Relaxed surfaces of YBi2Cu3O3Se3 (Pmmn)

Miller indices refer to the conventional cell with roughly a = 11.7 Å, b = 3.9 Å, c = 8.9 Å. A slab's termination, or an adsorbate's site, needn't be the most stable one. Unless it was free, the lattice is the bulk crystal's, which may come from another functional.

A (302) slab (16 Bi, 24 Cu, 24 O, 24 Se and 8 Y atoms), relaxed in r2SCAN:
96
Lattice="3.8937 0 0 0 35.5652 0 0 0 25.6957" pbc="T T F"
O 2.92 35.172 7.747
Se 2.92 3.092 7.81
O 2.92 23.049 7.787
O 2.92 11.768 7.914
Se 2.92 14.982 8.052
Se 2.92 26.691 8.122
Cu 2.92 5.446 8.256
Bi 2.92 9.604 8.335
Cu 2.92 17.371 8.378
Cu 2.92 29.056 8.442
Bi 0.973 0.562 8.495
Se 0.973 18.752 8.498
Bi 2.92 33.055 8.463
Se 0.973 6.802 8.631
Bi 0.973 24.02 8.553
Y 0.973 12.608 8.661
Y 2.92 21.06 8.708
Se 0.973 30.421 8.668
Cu 0.973 4.01 8.97
O 0.973 10.359 9.143
Cu 0.973 15.923 9.237
Cu 0.973 27.611 9.239
O 0.973 33.948 9.228
O 0.973 21.933 9.383
Cu 2.92 2.974 10.283
O 2.92 8.996 10.473
Cu 2.92 14.855 10.544
Cu 2.92 26.651 10.611
O 2.92 32.731 10.652
O 2.92 20.743 10.907
Se 2.92 0.582 11.052
Y 2.92 6.734 11.058
Se 2.92 12.438 11.088
Se 2.92 24.211 11.139
Bi 2.92 30.468 11.272
Bi 0.973 9.824 11.428
Se 0.973 4.231 11.47
Bi 2.92 18.577 11.54
Y 0.973 33.56 11.505
Se 0.973 16.03 11.721
Bi 0.973 21.7 11.721
Se 0.973 27.84 11.8
O 0.973 7.632 11.905
Cu 0.973 1.78 12.062
Cu 0.973 13.604 12.111
O 0.973 31.409 12.122
Cu 0.973 25.416 12.155
O 0.973 19.478 12.354
O 2.92 6.359 13.341
Cu 2.92 0.421 13.54
Cu 2.92 12.232 13.584
Cu 2.92 24.057 13.633
O 2.92 29.993 13.574
O 2.92 18.205 13.79
Se 2.92 33.562 13.896
Bi 2.92 4.137 13.975
Se 2.92 9.807 13.975
Bi 0.973 7.26 14.156
Se 2.92 21.606 14.226
Y 2.92 27.842 14.191
Bi 2.92 16.013 14.268
Bi 0.973 30.934 14.424
Se 0.973 1.626 14.557
Se 0.973 13.399 14.608
Y 0.973 19.103 14.638
Se 0.973 25.255 14.644
O 0.973 5.094 14.789
O 0.973 28.671 15.044
Cu 0.973 34.751 15.084
Cu 0.973 10.982 15.152
O 0.973 16.841 15.223
Cu 0.973 22.863 15.413
O 2.92 3.904 16.312
Cu 2.92 9.914 16.459
O 2.92 27.454 16.468
Cu 2.92 33.791 16.457
O 2.92 15.478 16.552
Cu 2.92 21.827 16.726
Y 0.973 4.776 16.988
Y 2.92 13.228 17.035
Se 2.92 30.981 17.028
Bi 2.92 1.817 17.143
Se 2.92 19.035 17.065
Se 2.92 7.085 17.198
Bi 2.92 25.274 17.201
Bi 0.973 28.347 17.233
Cu 0.973 8.465 17.318
Cu 0.973 32.346 17.254
Bi 0.973 16.233 17.36
Cu 0.973 20.39 17.439
Se 0.973 10.854 17.644
Se 0.973 34.711 17.573
O 0.973 14.069 17.782
O 0.973 2.788 17.909
Se 0.973 22.745 17.886
O 0.973 26.23 17.949

A (012) slab (16 Bi, 24 Cu, 24 O, 24 Se and 8 Y atoms), relaxed in r2SCAN:
96
Lattice="11.7141 0 0 0 11.8406 0 0 0 25.7288" pbc="T T F"
O 8.786 5.912 7.715
Se 8.786 2.327 7.95
O 1.043 5.672 7.926
O 4.814 5.672 7.926
Se 1.01 2.345 8.035
Se 4.847 2.345 8.035
Cu 0.9 11.799 8.406
Cu 4.957 11.799 8.406
Cu 8.786 11.837 8.39
Bi 6.906 4.885 8.544
Bi 10.665 4.885 8.544
Bi 1.032 7.783 8.511
Bi 4.825 7.783 8.511
Y 8.786 7.96 8.568
Y 2.929 4.734 8.704
Se 6.905 10.406 8.666
Se 10.667 10.406 8.666
Se 2.929 10.525 8.703
Cu 2.929 1.301 9.186
Cu 6.844 1.469 9.16
Cu 10.727 1.469 9.16
O 6.816 7.065 9.205
O 10.756 7.065 9.205
O 2.929 6.928 9.368
Cu 0.979 2.45 10.491
Cu 4.878 2.45 10.491
Cu 8.786 2.431 10.468
O 1.005 8.239 10.703
O 4.853 8.239 10.703
O 8.786 8.326 10.715
Se 8.786 4.847 11.011
Se 0.994 4.831 11.187
Se 4.863 4.831 11.187
Bi 1.029 10.475 11.29
Bi 4.828 10.475 11.29
Y 8.786 10.527 11.294
Y 2.929 7.35 11.597
Bi 6.848 7.451 11.593
Bi 10.723 7.451 11.593
Se 2.929 1.25 11.697
Se 6.871 1.173 11.664
Se 10.7 1.173 11.664
Cu 6.915 3.587 12.066
Cu 10.656 3.587 12.066
O 6.832 9.614 12.1
O 10.739 9.614 12.1
Cu 2.929 3.68 12.166
O 2.929 9.52 12.209
O 8.786 10.967 13.52
Cu 8.786 4.966 13.563
O 0.975 10.873 13.629
O 4.882 10.873 13.629
Cu 1.058 5.06 13.663
Cu 4.799 5.06 13.663
Se 8.786 7.396 14.032
Bi 0.991 1.196 14.136
Bi 4.866 1.196 14.136
Y 8.786 1.297 14.132
Se 1.014 7.474 14.065
Se 4.843 7.474 14.065
Y 2.929 9.96 14.435
Bi 6.886 10.012 14.439
Bi 10.685 10.012 14.439
Se 6.851 3.815 14.542
Se 10.721 3.815 14.542
Se 2.929 3.8 14.718
O 2.929 0.321 15.013
O 6.862 0.407 15.026
O 10.71 0.407 15.026
Cu 6.836 6.197 15.238
Cu 10.735 6.197 15.238
Cu 2.929 6.215 15.26
O 8.786 1.718 16.361
O 0.959 1.582 16.524
O 4.898 1.582 16.524
Cu 8.786 7.345 16.542
Cu 0.987 7.178 16.569
Cu 4.87 7.178 16.569
Y 8.786 3.913 17.025
Se 8.786 9.962 17.026
Se 1.048 10.081 17.063
Se 4.809 10.081 17.063
Y 2.929 0.686 17.161
Bi 6.889 0.863 17.218
Bi 10.683 0.863 17.218
Bi 1.049 3.761 17.184
Bi 4.808 3.761 17.184
Cu 2.929 8.65 17.339
Cu 6.757 8.688 17.323
Cu 10.814 8.688 17.323
Se 6.867 6.302 17.694
Se 10.704 6.302 17.694
O 6.9 2.975 17.803
O 10.671 2.975 17.803
Se 2.929 6.319 17.779
O 2.929 2.734 18.014

A (201) slab (12 Bi, 18 Cu, 18 O, 18 Se and 6 Y atoms), relaxed in r2SCAN:
72
Lattice="3.8937 0 0 0 21.3411 0 0 0 30.006" pbc="T T F"
Bi 2.92 5.946 7.944
Cu 2.92 2.042 8.299
Se 0.973 3.509 8.299
Se 2.92 21.029 8.315
O 0.973 6.94 8.457
O 2.92 17.281 8.538
Bi 0.973 18.335 9.168
Cu 0.973 0.674 9.349
Y 2.92 15.405 9.705
Se 0.973 13.145 9.766
Cu 2.92 11.775 9.936
Se 2.92 9.374 9.958
O 2.92 5.984 10.09
O 0.973 16.4 10.253
Y 0.973 7.053 10.668
Cu 2.92 21.235 10.796
Bi 2.92 3.848 10.98
Cu 0.973 10.382 11.018
Se 2.92 18.917 11.646
O 0.973 4.913 11.68
Se 0.973 1.345 11.779
O 2.92 15.416 11.921
Cu 0.973 20.316 12.402
Cu 2.92 9.547 12.457
Bi 0.973 16.434 12.574
Bi 2.92 13.296 12.905
O 2.92 3.72 13.275
Se 2.92 7.232 13.278
Se 0.973 10.889 13.442
O 0.973 14.383 13.534
Bi 0.973 4.759 13.943
Cu 2.92 19.122 14.135
Y 2.92 1.633 14.17
Cu 0.973 8.502 14.193
O 0.973 2.591 14.856
Se 0.973 20.491 14.892
O 2.92 13.346 15.15
Se 2.92 16.787 15.114
Cu 2.92 7.435 15.813
Y 0.973 14.304 15.836
Cu 0.973 18.156 15.871
Bi 2.92 11.178 16.063
O 2.92 1.554 16.472
Se 2.92 5.048 16.564
Se 0.973 8.705 16.728
O 0.973 12.217 16.731
Bi 0.973 2.641 17.101
Bi 2.92 20.844 17.432
Cu 0.973 6.389 17.549
Cu 2.92 16.962 17.604
O 0.973 0.521 18.085
Se 2.92 14.592 18.227
O 2.92 11.023 18.326
Se 0.973 18.361 18.36
Cu 2.92 5.555 18.988
Bi 0.973 12.089 19.026
Cu 0.973 16.043 19.21
Y 2.92 8.884 19.338
O 2.92 20.878 19.753
O 0.973 9.953 19.916
Se 0.973 6.563 20.048
Cu 0.973 4.162 20.07
Se 2.92 2.792 20.24
Y 0.973 0.532 20.301
Cu 2.92 15.262 20.657
Bi 2.92 18.943 20.838
O 2.92 8.997 21.549
O 0.973 19.997 21.468
Se 2.92 12.428 21.707
Cu 0.973 13.895 21.706
Se 0.973 16.249 21.691
Bi 0.973 9.991 22.062

A (100) slab (4 Bi, 6 Cu, 6 O, 6 Se and 2 Y atoms), relaxed in r2SCAN:
24
Lattice="3.8937 0 0 0 8.9194 0 0 0 25.0493" pbc="T T F"
Se 2.92 2.831 7.643
O 0.973 8.893 7.698
Bi 2.92 7.817 7.798
Cu 0.973 4.05 8.166
Y 0.973 1.287 9.482
Se 0.973 6.057 9.468
O 2.92 0.069 9.604
Cu 2.92 4.285 9.666
Cu 0.973 4.461 11.436
O 0.973 0.067 11.53
Bi 2.92 7.741 11.548
Se 2.92 2.894 11.627
Se 0.973 6.026 13.422
Bi 0.973 1.179 13.502
O 2.92 8.852 13.52
Cu 2.92 4.458 13.613
Cu 0.973 4.634 15.383
O 0.973 8.85 15.445
Se 2.92 2.863 15.581
Y 2.92 7.633 15.567
Cu 2.92 4.869 16.883
Bi 0.973 1.102 17.251
O 2.92 0.026 17.351
Se 0.973 6.088 17.406
